Relaxed structures from a DFT study of Al on Si's site at the Si core of the basal 30° Shockley partial in SiC (P63mc)

They can include metastable forms and reference structures, such as a clean host or a free molecule. Learned potentials proposed many of the starting structures, and made any amorphous part.

The defect in the dipole's cell (AlC448Si447, charge -1), relaxed in r2SCAN:
896
Lattice="19.1785 -20.1684 -0.681 18.2296 20.1684 0.7312 0 0 12.3107" pbc="T T T"
Si 11.869 0.265 0.046
Si 20.815 -2.2 0.13
C 15.394 -0.33 0.087
C 17.271 -17.957 0.194
Si 20.834 -17.333 0.197
C 20.888 -15.442 0.25
C 20.894 -5.354 0.239
Si 19.105 -4.729 0.227
C 19.048 -2.834 0.157
C 24.405 -2.803 0.168
Si 15.491 -2.219 0.193
Si 26.19 -2.157 0.197
C 15.553 -15.434 0.288
Si 19.113 -14.809 0.261
C 19.141 -12.913 0.291
C 24.502 -12.927 0.313
Si 15.585 -12.288 0.326
Si 20.925 -12.29 0.291
C 15.593 -10.403 0.325
C 20.932 -10.398 0.301
Si 17.369 -9.772 0.302
Si 22.714 -9.762 0.321
C 17.361 -7.879 0.283
C 22.704 -7.862 0.314
Si 15.582 -7.261 0.298
Si 20.919 -7.244 0.281
C 15.561 -5.375 0.271
C 26.272 -5.313 0.345
Si 13.782 -4.756 0.311
Si 24.469 -4.697 0.269
C 13.741 -2.863 0.275
Si 10.25 -2.319 0.337
C 13.807 -12.901 0.366
C 10.257 -10.39 0.428
C 26.287 -10.404 0.381
Si 12.037 -9.775 0.376
Si 28.071 -9.764 0.449
C 12.033 -7.892 0.356
Si 10.253 -7.286 0.418
Si 26.283 -7.212 0.385
C 10.249 -5.414 0.422
C 28.065 -7.856 0.475
Si 8.479 -4.785 0.496
Si 29.901 -4.69 0.531
C 8.487 -2.907 0.536
C 29.979 -2.837 0.531
C 31.68 -5.361 0.596
Si 8.667 0.248 0.592
C 3.222 -2.845 0.667
Si 4.998 -2.222 0.651
Si 31.738 -2.203 0.684
C 5.074 -0.328 0.749
C 31.879 -0.3 0.843
Si 3.325 0.312 0.778
Si 35.419 0.319 0.841
Si 30.137 0.345 0.939
C 3.426 2.202 0.874
Si 7.05 2.788 0.938
C 8.848 2.114 0.989
C 30.208 2.256 1.023
Si 33.737 2.843 0.965
C 7.09 4.685 0.995
Si 5.303 5.338 0.964
Si 7.112 7.862 1.039
Si 28.481 2.969 1.146
Si 10.698 5.298 1.122
Si 32.017 5.375 1.071
C 10.69 7.211 1.123
C 28.49 4.83 1.165
Si 26.711 5.419 1.242
C 26.708 7.299 1.233
Si 12.472 7.855 1.205
Si 28.488 7.903 1.174
C 12.465 9.753 1.215
Si 24.926 10.398 1.228
C 24.929 12.28 1.224
Si 12.474 12.924 1.248
C 24.996 2.253 1.317
C 12.497 4.683 1.258
C 23.181 4.753 1.323
Si 16.077 5.349 1.327
Si 21.405 5.371 1.343
C 16.052 7.245 1.283
C 21.383 7.264 1.31
Si 17.828 7.876 1.304
Si 23.154 7.896 1.285
C 17.818 9.764 1.292
C 23.149 9.776 1.266
Si 14.249 10.39 1.261
Si 19.597 10.399 1.293
C 14.256 12.287 1.282
C 19.605 12.292 1.3
Si 17.827 12.915 1.309
Si 23.159 12.908 1.27
C 17.855 14.804 1.34
C 23.175 14.791 1.301
Si 16.081 15.439 1.34
Si 21.41 15.431 1.338
Si 25.079 0.349 1.439
C 14.34 2.189 1.422
C 19.705 2.215 1.428
Si 12.524 2.786 1.354
Si 17.918 2.836 1.427
Si 23.225 2.863 1.372
C 17.865 4.725 1.358
C 16.137 17.333 1.402
Si 17.922 17.963 1.419
C 23.341 -0.297 1.525
Si 19.807 0.32 1.534
C 18.005 19.859 1.497
C 18.058 -0.322 1.574
Si 14.452 0.298 1.6
C 19.932 -17.959 1.722
Si 18.165 -17.33 1.741
C 16.392 -2.846 1.731
C 21.721 -2.823 1.692
Si 18.149 -2.21 1.685
Si 23.497 -2.184 1.684
C 12.662 -0.352 1.694
C 18.216 -15.439 1.795
Si 16.446 -14.806 1.826
Si 21.792 -14.815 1.798
C 21.819 -12.916 1.828
Si 18.252 -12.29 1.835
Si 23.606 -12.293 1.849
C 18.26 -10.402 1.839
Si 20.039 -9.768 1.837
C 14.694 -7.88 1.846
C 20.03 -7.872 1.822
Si 18.248 -7.253 1.815
C 18.224 -5.365 1.779
C 23.578 -5.335 1.814
Si 16.441 -4.739 1.791
Si 21.781 -4.717 1.772
C 27.104 -2.751 1.774
Si 12.828 -2.234 1.807
C 16.471 -12.912 1.856
Si 12.924 -12.275 1.915
C 12.928 -10.397 1.907
C 23.609 -10.397 1.867
Si 14.702 -9.772 1.867
Si 25.394 -9.758 1.911
C 25.386 -7.85 1.915
Si 12.913 -7.267 1.883
Si 23.598 -7.229 1.857
C 12.894 -5.38 1.867
Si 11.114 -4.759 1.944
Si 27.174 -4.641 1.888
Si 9.364 -9.775 1.976
C 9.362 -7.899 1.962
Si 7.589 -7.277 2.022
Si 28.964 -7.207 2.032
C 7.598 -5.401 2.046
C 28.973 -5.305 2.047
C 11.067 -2.832 1.951
Si 5.838 -4.75 2.106
Si 7.665 -2.259 2.117
Al 29.035 -2.17 2.145
Si 32.579 -4.721 2.16
C 5.877 -2.857 2.164
C 32.634 -2.826 2.23
Si 2.348 -2.209 2.217
C 7.827 -0.368 2.195
Si 34.426 -2.203 2.268
C 2.421 -0.314 2.295
Si 0.667 0.318 2.318
Si 6.025 0.287 2.278
C 34.523 -0.306 2.369
Si 32.758 0.322 2.408
Si 27.649 0.554 2.361
C 6.126 2.174 2.445
Si 4.344 2.82 2.43
C 29.288 -0.215 2.486
C 32.846 2.219 2.5
C 4.395 4.713 2.487
Si 9.781 2.728 2.619
Si 31.091 2.863 2.57
C 9.791 4.645 2.625
C 31.127 4.756 2.617
Si 8.001 5.31 2.559
C 8.008 7.221 2.583
C 27.612 2.381 2.708
Si 29.37 5.418 2.696
C 29.377 7.298 2.705
Si 9.792 7.852 2.651
C 9.787 9.754 2.678
Si 11.568 10.397 2.744
Si 25.851 2.92 2.826
C 25.824 4.796 2.8
Si 13.395 5.33 2.799
Si 24.054 5.397 2.845
C 13.375 7.23 2.76
C 24.042 7.283 2.821
Si 15.154 7.866 2.81
Si 20.494 7.884 2.846
Si 25.817 7.902 2.778
C 15.145 9.757 2.807
C 20.486 9.77 2.83
C 25.815 9.777 2.759
Si 16.925 10.394 2.829
Si 22.262 10.402 2.81
C 11.568 12.301 2.771
C 16.934 12.29 2.843
C 22.268 12.29 2.812
Si 15.152 12.916 2.831
Si 20.495 12.914 2.84
C 11.607 2.135 2.896
C 22.355 2.23 2.931
Si 15.239 2.824 2.95
C 15.191 4.713 2.867
C 20.526 4.736 2.894
Si 18.746 5.36 2.89
C 18.721 7.255 2.85
C 15.182 14.807 2.863
C 20.518 14.801 2.871
Si 18.749 15.436 2.889
C 18.798 17.329 2.947
C 26.052 -0.244 2.99
Si 22.448 0.333 3.045
C 17.037 2.206 2.975
Si 20.578 2.846 2.952
C 15.403 -0.335 3.131
C 20.697 -0.311 3.092
Si 17.15 0.31 3.088
C 19.046 -2.834 3.238
Si 20.812 -2.199 3.212
C 17.271 -17.956 3.271
Si 20.836 -17.334 3.272
C 20.888 -15.442 3.327
Si 19.113 -14.81 3.338
C 15.562 -5.376 3.345
C 20.893 -5.354 3.319
Si 19.104 -4.729 3.306
C 13.742 -2.867 3.332
C 24.428 -2.786 3.264
Si 15.491 -2.223 3.258
Si 26.227 -2.125 3.254
Si 11.792 0.255 3.295
C 15.554 -15.433 3.365
C 13.807 -12.901 3.443
C 19.141 -12.914 3.369
C 24.5 -12.924 3.39
Si 15.585 -12.288 3.402
Si 20.925 -12.29 3.368
C 15.593 -10.403 3.4
C 20.932 -10.399 3.379
Si 17.369 -9.772 3.378
Si 22.714 -9.763 3.399
C 12.033 -7.892 3.434
C 17.362 -7.879 3.359
C 22.704 -7.863 3.392
Si 15.583 -7.261 3.375
Si 20.918 -7.244 3.36
C 26.277 -5.303 3.429
Si 13.783 -4.758 3.384
Si 24.478 -4.686 3.351
C 10.256 -10.389 3.506
C 26.288 -10.404 3.459
Si 12.037 -9.775 3.452
Si 28.071 -9.763 3.525
Si 10.253 -7.288 3.486
Si 26.284 -7.207 3.464
C 10.248 -5.416 3.492
C 28.066 -7.854 3.55
Si 8.476 -4.791 3.585
Si 29.902 -4.676 3.633
C 8.474 -2.918 3.646
Si 10.229 -2.317 3.598
C 31.678 -5.356 3.675
C 3.222 -2.844 3.738
Si 5 -2.222 3.72
C 29.993 -2.822 3.77
Si 31.747 -2.194 3.791
C 5.084 -0.327 3.792
Si 3.329 0.312 3.835
Si 8.594 0.263 3.841
C 31.868 -0.291 3.945
Si 35.422 0.319 3.918
C 3.429 2.202 3.949
Si 30.107 0.367 4.012
Si 7.036 2.803 4.023
Si 33.738 2.844 4.042
Si 5.3 5.344 4.042
C 8.812 2.138 4.085
C 30.212 2.258 4.123
C 7.082 4.695 4.075
Si 32.019 5.375 4.15
Si 7.111 7.862 4.117
C 10.218 -0.507 4.16
Si 28.476 2.929 4.23
C 28.486 4.808 4.248
Si 10.7 5.298 4.196
C 10.691 7.211 4.199
C 12.503 4.688 4.329
Si 26.712 5.415 4.32
C 26.709 7.296 4.311
Si 12.473 7.854 4.282
Si 28.487 7.906 4.252
C 12.465 9.753 4.292
C 23.15 9.777 4.344
Si 14.249 10.391 4.339
Si 24.927 10.399 4.305
C 24.929 12.281 4.3
Si 12.472 12.927 4.324
Si 23.159 12.908 4.346
C 24.996 2.262 4.391
Si 12.537 2.796 4.425
Si 23.225 2.864 4.447
C 17.864 4.724 4.437
C 23.181 4.754 4.4
Si 16.076 5.348 4.406
Si 21.405 5.372 4.42
C 16.052 7.244 4.361
C 21.383 7.265 4.387
Si 17.827 7.876 4.382
Si 23.154 7.896 4.362
C 17.818 9.764 4.37
Si 19.596 10.399 4.371
C 14.255 12.288 4.36
C 19.605 12.292 4.378
Si 17.828 12.915 4.387
C 17.855 14.804 4.418
C 23.175 14.792 4.374
Si 16.081 15.439 4.417
Si 21.41 15.431 4.413
Si 25.115 0.366 4.495
C 14.357 2.191 4.494
C 19.703 2.215 4.507
Si 17.916 2.835 4.505
C 16.137 17.334 4.48
Si 17.922 17.963 4.496
C 23.36 -0.287 4.588
Si 19.797 0.319 4.614
C 18.006 19.859 4.577
C 18.04 -0.32 4.655
Si 14.537 0.297 4.662
C 19.935 -17.96 4.799
Si 18.167 -17.331 4.819
Si 21.783 -4.715 4.849
C 16.381 -2.843 4.81
C 21.725 -2.82 4.77
Si 18.142 -2.209 4.763
Si 23.5 -2.174 4.76
C 12.847 -0.367 4.75
C 18.217 -15.44 4.873
Si 16.446 -14.806 4.904
Si 21.789 -14.811 4.876
C 16.471 -12.911 4.934
C 21.817 -12.914 4.906
Si 18.252 -12.29 4.913
Si 23.606 -12.293 4.928
C 18.259 -10.402 4.917
C 23.609 -10.397 4.945
Si 14.707 -9.777 4.945
Si 20.038 -9.768 4.915
C 14.705 -7.893 4.924
C 20.028 -7.872 4.9
Si 18.246 -7.252 4.893
Si 23.598 -7.229 4.933
C 12.927 -5.419 4.944
C 18.22 -5.364 4.857
C 23.579 -5.335 4.89
Si 16.436 -4.738 4.87
C 27.202 -2.731 4.884
Si 12.873 -2.261 4.881
Si 12.925 -12.275 4.993
C 12.929 -10.395 4.985
Si 25.394 -9.758 4.988
C 9.365 -7.891 5.041
C 25.386 -7.849 4.994
Si 12.93 -7.287 4.961
Si 11.154 -4.838 5.018
Si 27.191 -4.655 4.971
C 11.167 -3.009 5.02
Si 9.366 -9.772 5.054
Si 7.588 -7.279 5.102
Si 28.964 -7.22 5.109
C 7.59 -5.406 5.126
C 28.972 -5.326 5.128
Si 5.829 -4.756 5.184
Si 32.585 -4.718 5.236
C 5.844 -2.87 5.243
Si 7.602 -2.251 5.199
Si 29.046 -2.153 5.22
C 32.66 -2.826 5.316
Si 2.355 -2.209 5.294
C 7.615 -0.358 5.296
Si 34.44 -2.201 5.35
C 2.44 -0.313 5.371
C 34.534 -0.305 5.446
Si 0.675 0.317 5.395
Si 5.929 0.303 5.369
C 29.17 -0.259 5.527
Si 32.776 0.329 5.476
C 6.102 2.188 5.525
Si 4.333 2.832 5.51
C 32.852 2.223 5.579
Si 31.099 2.869 5.647
C 4.388 4.72 5.565
Si 8.002 5.311 5.635
Si 9.8 2.741 5.687
C 9.797 4.652 5.702
C 31.13 4.759 5.697
C 8.008 7.221 5.661
Si 9.793 7.851 5.729
C 27.592 2.373 5.781
Si 29.373 5.421 5.766
C 13.374 7.228 5.838
C 29.378 7.299 5.78
C 9.787 9.755 5.755
C 25.816 9.779 5.837
Si 11.569 10.395 5.822
C 11.569 12.299 5.849
C 10.245 -0.516 5.899
Si 25.839 2.926 5.9
C 15.189 4.712 5.948
C 25.822 4.798 5.879
Si 13.393 5.326 5.88
Si 24.052 5.399 5.923
C 18.721 7.255 5.928
C 24.042 7.284 5.899
Si 15.153 7.866 5.888
Si 20.494 7.884 5.924
Si 25.818 7.903 5.855
C 15.144 9.757 5.884
C 20.486 9.77 5.908
Si 16.925 10.394 5.907
Si 22.263 10.402 5.888
C 16.933 12.29 5.92
C 22.269 12.292 5.889
Si 15.153 12.916 5.908
Si 20.496 12.915 5.917
C 15.183 14.806 5.941
C 20.52 14.802 5.948
C 25.949 -0.284 6.045
C 11.638 2.154 5.955
C 22.358 2.23 6.008
Si 15.236 2.823 6.03
Si 20.579 2.846 6.03
C 20.528 4.736 5.971
Si 18.746 5.36 5.967
Si 18.751 15.437 5.966
C 18.801 17.331 6.025
Si 22.458 0.335 6.113
Si 27.595 0.55 6.142
C 17.034 2.206 6.057
C 15.394 -0.33 6.242
C 20.705 -0.311 6.165
Si 11.869 0.265 6.202
Si 17.145 0.311 6.186
C 19.047 -2.834 6.313
C 24.43 -2.8 6.335
Si 15.49 -2.219 6.348
Si 20.814 -2.199 6.287
Si 26.214 -2.139 6.34
C 17.272 -17.956 6.351
Si 20.835 -17.333 6.352
C 15.554 -15.433 6.444
C 20.888 -15.442 6.405
Si 19.113 -14.809 6.416
C 19.141 -12.913 6.446
Si 20.925 -12.29 6.446
C 17.361 -7.879 6.438
Si 20.918 -7.244 6.436
C 15.561 -5.376 6.426
C 20.894 -5.354 6.395
Si 19.104 -4.729 6.383
Si 24.474 -4.695 6.428
C 13.741 -2.863 6.431
C 13.807 -12.901 6.522
C 24.502 -12.927 6.468
Si 15.585 -12.288 6.482
C 15.593 -10.403 6.481
C 20.932 -10.399 6.456
C 26.287 -10.405 6.537
Si 12.037 -9.775 6.532
Si 17.369 -9.772 6.457
Si 22.714 -9.762 6.476
C 12.033 -7.892 6.512
C 22.704 -7.862 6.469
Si 15.582 -7.261 6.453
Si 26.285 -7.209 6.542
C 26.279 -5.299 6.507
Si 13.781 -4.756 6.466
Si 10.249 -2.318 6.492
C 10.257 -10.39 6.584
Si 28.071 -9.766 6.604
C 28.065 -7.858 6.629
Si 10.253 -7.286 6.573
C 10.249 -5.414 6.577
Si 8.479 -4.785 6.651
Si 29.893 -4.692 6.696
C 8.487 -2.907 6.691
Si 8.667 0.248 6.747
C 31.674 -5.349 6.751
C 3.222 -2.845 6.822
C 29.942 -2.798 6.774
Si 4.999 -2.222 6.806
Si 31.757 -2.193 6.849
C 5.075 -0.328 6.904
Si 3.325 0.312 6.933
C 31.884 -0.296 6.999
Si 35.422 0.32 6.997
C 3.426 2.202 7.029
Si 30.144 0.343 7.071
C 8.848 2.114 7.144
Si 7.05 2.788 7.093
Si 33.74 2.844 7.121
Si 5.303 5.338 7.119
C 30.205 2.245 7.187
C 7.09 4.684 7.151
Si 32.018 5.376 7.229
Si 7.112 7.862 7.194
Si 28.481 2.968 7.3
C 28.491 4.828 7.321
Si 10.698 5.298 7.277
C 10.69 7.211 7.278
Si 28.488 7.903 7.33
C 12.497 4.683 7.413
Si 26.711 5.418 7.397
C 16.052 7.245 7.439
C 26.708 7.298 7.388
Si 12.472 7.855 7.36
Si 23.154 7.895 7.44
C 12.465 9.753 7.37
C 17.818 9.765 7.448
C 23.15 9.776 7.422
Si 14.248 10.392 7.416
Si 19.597 10.399 7.448
Si 24.926 10.398 7.384
C 14.254 12.291 7.437
C 24.929 12.28 7.379
Si 12.471 12.927 7.402
Si 23.159 12.908 7.426
C 24.998 2.252 7.472
Si 12.524 2.786 7.509
Si 23.225 2.863 7.527
C 17.865 4.726 7.514
C 23.182 4.753 7.478
Si 16.077 5.35 7.483
Si 21.405 5.371 7.498
C 21.384 7.264 7.465
Si 17.828 7.876 7.46
C 19.605 12.292 7.455
Si 17.828 12.915 7.464
C 17.856 14.804 7.496
C 23.175 14.791 7.457
Si 16.082 15.439 7.495
Si 21.411 15.431 7.493
Si 25.076 0.349 7.592
C 14.34 2.189 7.577
C 19.705 2.216 7.583
Si 17.918 2.837 7.582
C 16.142 17.334 7.561
Si 17.926 17.963 7.576
C 18.057 -0.322 7.729
C 23.341 -0.297 7.68
Si 19.806 0.32 7.689
C 18.006 19.859 7.654
C 21.727 -2.822 7.847
Si 18.147 -2.21 7.84
Si 23.502 -2.183 7.84
C 12.662 -0.352 7.849
Si 14.452 0.298 7.755
C 19.933 -17.959 7.877
Si 18.167 -17.329 7.897
C 18.223 -5.365 7.934
Si 16.44 -4.739 7.947
Si 21.781 -4.718 7.927
C 16.391 -2.846 7.886
C 18.217 -15.439 7.95
Si 16.447 -14.806 7.982
Si 21.792 -14.815 7.953
C 16.472 -12.912 8.011
C 21.819 -12.917 7.983
Si 18.252 -12.29 7.99
Si 23.606 -12.293 8.005
C 18.26 -10.402 7.994
C 23.609 -10.398 8.022
Si 14.702 -9.772 8.022
Si 20.039 -9.768 7.992
C 14.694 -7.88 8.002
C 20.029 -7.872 7.977
Si 12.913 -7.267 8.039
Si 18.247 -7.253 7.97
Si 23.597 -7.23 8.012
C 12.894 -5.38 8.022
C 23.579 -5.335 7.969
C 27.204 -2.721 7.965
Si 12.828 -2.234 7.963
Si 12.924 -12.275 8.071
C 12.927 -10.396 8.062
Si 9.364 -9.775 8.131
Si 25.394 -9.759 8.066
C 9.362 -7.899 8.118
C 25.386 -7.85 8.07
Si 11.113 -4.759 8.099
Si 27.191 -4.653 8.053
C 11.067 -2.832 8.106
Si 7.589 -7.277 8.178
Si 28.964 -7.221 8.186
C 7.598 -5.401 8.201
C 28.974 -5.32 8.202
Si 5.838 -4.75 8.261
Si 32.58 -4.72 8.316
C 5.877 -2.856 8.319
Si 7.665 -2.259 8.273
Si 29.054 -2.158 8.301
C 32.638 -2.825 8.388
Si 2.35 -2.209 8.373
Si 34.434 -2.202 8.425
C 7.827 -0.368 8.351
Si 6.026 0.287 8.433
C 2.422 -0.314 8.45
C 34.524 -0.305 8.525
Si 0.668 0.318 8.474
Si 27.636 0.548 8.506
C 29.275 -0.29 8.617
Si 32.761 0.327 8.564
C 6.126 2.174 8.6
Si 4.344 2.82 8.585
C 4.395 4.713 8.643
C 32.847 2.22 8.656
Si 31.092 2.859 8.727
Si 8.001 5.31 8.714
C 8.008 7.221 8.738
Si 9.781 2.728 8.775
C 9.791 4.645 8.78
C 31.127 4.752 8.773
Si 9.793 7.851 8.806
C 9.787 9.754 8.832
C 27.62 2.369 8.864
Si 29.371 5.416 8.853
C 13.375 7.23 8.915
C 29.377 7.296 8.861
Si 25.818 7.902 8.934
C 25.815 9.777 8.915
Si 11.569 10.395 8.899
C 11.569 12.3 8.926
Si 25.852 2.914 8.982
C 15.191 4.713 9.022
C 20.527 4.736 9.049
C 25.827 4.791 8.955
Si 13.395 5.33 8.954
Si 18.746 5.36 9.045
Si 24.055 5.395 9.001
C 18.721 7.255 9.005
C 24.043 7.282 8.977
Si 15.154 7.867 8.966
Si 20.494 7.884 9.002
C 15.144 9.758 8.962
C 20.486 9.77 8.985
Si 16.925 10.395 8.984
Si 22.262 10.401 8.965
C 16.933 12.291 8.998
C 22.268 12.29 8.967
Si 15.152 12.917 8.986
Si 20.496 12.914 8.995
C 15.18 14.808 9.018
C 20.519 14.801 9.026
Si 18.75 15.436 9.044
C 26.052 -0.249 9.145
C 11.607 2.135 9.051
C 17.037 2.206 9.13
C 22.355 2.23 9.086
Si 15.239 2.824 9.105
Si 20.577 2.846 9.108
C 18.802 17.329 9.103
C 20.697 -0.311 9.246
Si 17.15 0.31 9.243
Si 22.447 0.333 9.2
C 15.403 -0.334 9.286
C 17.272 -17.956 9.427
Si 20.836 -17.334 9.428
C 19.045 -2.834 9.391
C 24.443 -2.788 9.411
Si 15.491 -2.223 9.413
Si 20.811 -2.2 9.365
Si 26.239 -2.122 9.435
C 15.554 -15.433 9.52
C 20.889 -15.443 9.482
Si 19.113 -14.81 9.494
C 19.141 -12.914 9.524
C 24.499 -12.925 9.546
Si 20.925 -12.29 9.524
C 20.931 -10.399 9.534
Si 17.369 -9.772 9.534
C 17.361 -7.879 9.515
C 22.703 -7.864 9.546
Si 15.583 -7.261 9.531
Si 20.918 -7.245 9.514
C 15.562 -5.376 9.501
C 20.892 -5.355 9.472
Si 13.783 -4.758 9.539
Si 19.103 -4.729 9.461
Si 24.478 -4.69 9.505
C 13.741 -2.867 9.488
Si 11.792 0.255 9.45
C 13.808 -12.901 9.598
Si 15.586 -12.288 9.557
C 15.593 -10.403 9.555
C 26.287 -10.406 9.614
Si 12.036 -9.775 9.608
Si 22.714 -9.764 9.554
C 12.033 -7.892 9.589
Si 10.253 -7.288 9.641
Si 26.284 -7.211 9.619
C 10.248 -5.416 9.647
C 26.279 -5.303 9.582
C 10.256 -10.389 9.661
Si 28.07 -9.767 9.681
C 28.065 -7.859 9.705
Si 8.476 -4.791 9.74
C 31.673 -5.35 9.83
Si 29.89 -4.697 9.779
C 8.474 -2.918 9.802
C 29.933 -2.803 9.837
Si 10.229 -2.317 9.753
C 3.223 -2.844 9.894
Si 5 -2.222 9.876
Si 31.747 -2.191 9.935
C 5.084 -0.327 9.948
Si 3.329 0.312 9.991
Si 8.594 0.263 9.997
C 31.861 -0.294 10.094
Si 35.422 0.32 10.075
C 3.429 2.202 10.104
Si 30.099 0.347 10.174
C 8.812 2.138 10.241
Si 7.036 2.803 10.178
Si 33.739 2.844 10.198
C 7.082 4.695 10.23
Si 5.299 5.343 10.198
C 10.218 -0.507 10.315
C 30.206 2.241 10.27
Si 32.019 5.376 10.304
Si 7.111 7.861 10.272
Si 28.474 2.922 10.39
C 28.487 4.802 10.403
Si 10.7 5.298 10.351
C 10.69 7.211 10.354
Si 12.473 7.854 10.438
Si 28.487 7.905 10.407
C 12.465 9.752 10.448
C 24.997 2.26 10.546
C 12.503 4.688 10.484
Si 26.713 5.412 10.476
C 16.052 7.244 10.516
C 21.384 7.264 10.543
C 26.71 7.294 10.466
Si 17.828 7.876 10.537
Si 23.154 7.895 10.518
C 17.818 9.764 10.525
C 23.15 9.776 10.499
Si 14.248 10.391 10.494
Si 19.596 10.398 10.526
Si 24.927 10.399 10.461
C 14.254 12.29 10.515
C 19.605 12.291 10.533
C 24.93 12.281 10.456
Si 12.47 12.926 10.481
Si 17.828 12.915 10.542
Si 23.159 12.908 10.501
C 23.175 14.792 10.529
C 14.357 2.191 10.649
Si 12.537 2.796 10.58
Si 23.226 2.863 10.603
C 17.864 4.724 10.592
C 23.182 4.753 10.555
Si 16.076 5.348 10.561
Si 21.405 5.372 10.575
C 17.856 14.804 10.573
Si 16.082 15.439 10.573
Si 21.411 15.431 10.568
C 16.142 17.333 10.634
C 23.359 -0.29 10.739
Si 25.115 0.364 10.656
C 19.703 2.215 10.662
Si 17.916 2.835 10.66
Si 17.925 17.963 10.651
C 18.006 19.859 10.732
C 18.04 -0.32 10.81
Si 14.537 0.297 10.817
Si 19.797 0.319 10.769
C 21.723 -2.821 10.918
Si 18.142 -2.209 10.918
Si 23.497 -2.177 10.911
C 12.847 -0.367 10.906
C 19.935 -17.96 10.955
Si 18.167 -17.331 10.975
C 18.217 -15.44 11.028
Si 21.789 -14.811 11.032
Si 18.246 -7.253 11.048
C 18.22 -5.364 11.012
C 23.577 -5.338 11.041
Si 16.436 -4.738 11.025
Si 21.782 -4.717 11.002
C 16.381 -2.843 10.965
C 27.191 -2.735 11.046
Si 12.873 -2.261 11.036
Si 16.446 -14.806 11.06
C 16.471 -12.911 11.089
C 21.817 -12.914 11.061
Si 12.925 -12.275 11.147
Si 18.252 -12.29 11.068
Si 23.606 -12.294 11.083
C 12.929 -10.396 11.14
C 18.259 -10.402 11.072
C 23.609 -10.398 11.1
Si 14.707 -9.777 11.1
Si 20.038 -9.768 11.07
Si 25.393 -9.76 11.143
C 14.705 -7.893 11.079
C 20.028 -7.872 11.055
C 25.385 -7.853 11.146
Si 12.93 -7.287 11.116
Si 23.597 -7.231 11.087
C 12.927 -5.419 11.099
Si 27.187 -4.659 11.132
Si 9.366 -9.772 11.209
C 9.365 -7.891 11.196
Si 11.154 -4.838 11.173
C 11.167 -3.009 11.176
Si 7.588 -7.279 11.257
Si 28.963 -7.224 11.263
C 7.59 -5.406 11.281
C 28.969 -5.331 11.277
Si 5.829 -4.757 11.339
Si 32.584 -4.721 11.395
C 5.845 -2.87 11.399
Si 7.602 -2.251 11.355
Si 29.035 -2.161 11.386
C 32.654 -2.828 11.456
Si 2.355 -2.209 11.45
Si 34.437 -2.202 11.498
C 7.615 -0.358 11.451
C 2.44 -0.313 11.526
Si 5.929 0.303 11.524
C 34.53 -0.306 11.599
Si 0.675 0.317 11.551
Si 32.769 0.326 11.635
C 29.163 -0.266 11.683
C 6.102 2.188 11.68
C 32.85 2.221 11.732
Si 4.333 2.832 11.666
C 4.388 4.72 11.721
Si 9.8 2.741 11.842
Si 31.097 2.865 11.8
C 31.13 4.757 11.847
Si 8.002 5.311 11.791
C 8.008 7.221 11.816
C 27.59 2.368 11.938
C 9.797 4.652 11.857
Si 29.373 5.42 11.921
C 29.378 7.298 11.934
Si 9.793 7.851 11.885
C 9.787 9.754 11.911
C 25.822 4.797 12.034
Si 13.393 5.326 12.035
C 13.374 7.228 11.994
Si 15.153 7.865 12.043
Si 25.818 7.903 12.01
C 15.144 9.757 12.039
C 25.816 9.779 11.992
Si 11.569 10.395 11.977
Si 22.262 10.402 12.043
C 11.569 12.298 12.004
C 22.269 12.291 12.044
C 10.245 -0.516 12.055
C 11.638 2.154 12.111
Si 25.839 2.924 12.058
C 15.189 4.712 12.103
C 20.528 4.735 12.126
Si 18.747 5.36 12.122
Si 24.052 5.398 12.079
C 18.721 7.254 12.083
C 24.042 7.284 12.055
Si 20.494 7.884 12.079
C 20.486 9.77 12.063
Si 16.925 10.394 12.062
C 16.933 12.289 12.075
Si 15.153 12.916 12.064
Si 20.496 12.915 12.072
C 15.183 14.805 12.095
C 20.52 14.802 12.104
Si 18.751 15.436 12.122
C 25.943 -0.291 12.202
C 17.034 2.206 12.212
C 22.359 2.229 12.163
Si 15.236 2.823 12.186
Si 20.58 2.846 12.185
C 18.802 17.331 12.181
C 20.705 -0.311 12.319
Si 17.145 0.311 12.341
Si 22.459 0.333 12.269
Si 27.59 0.542 12.308
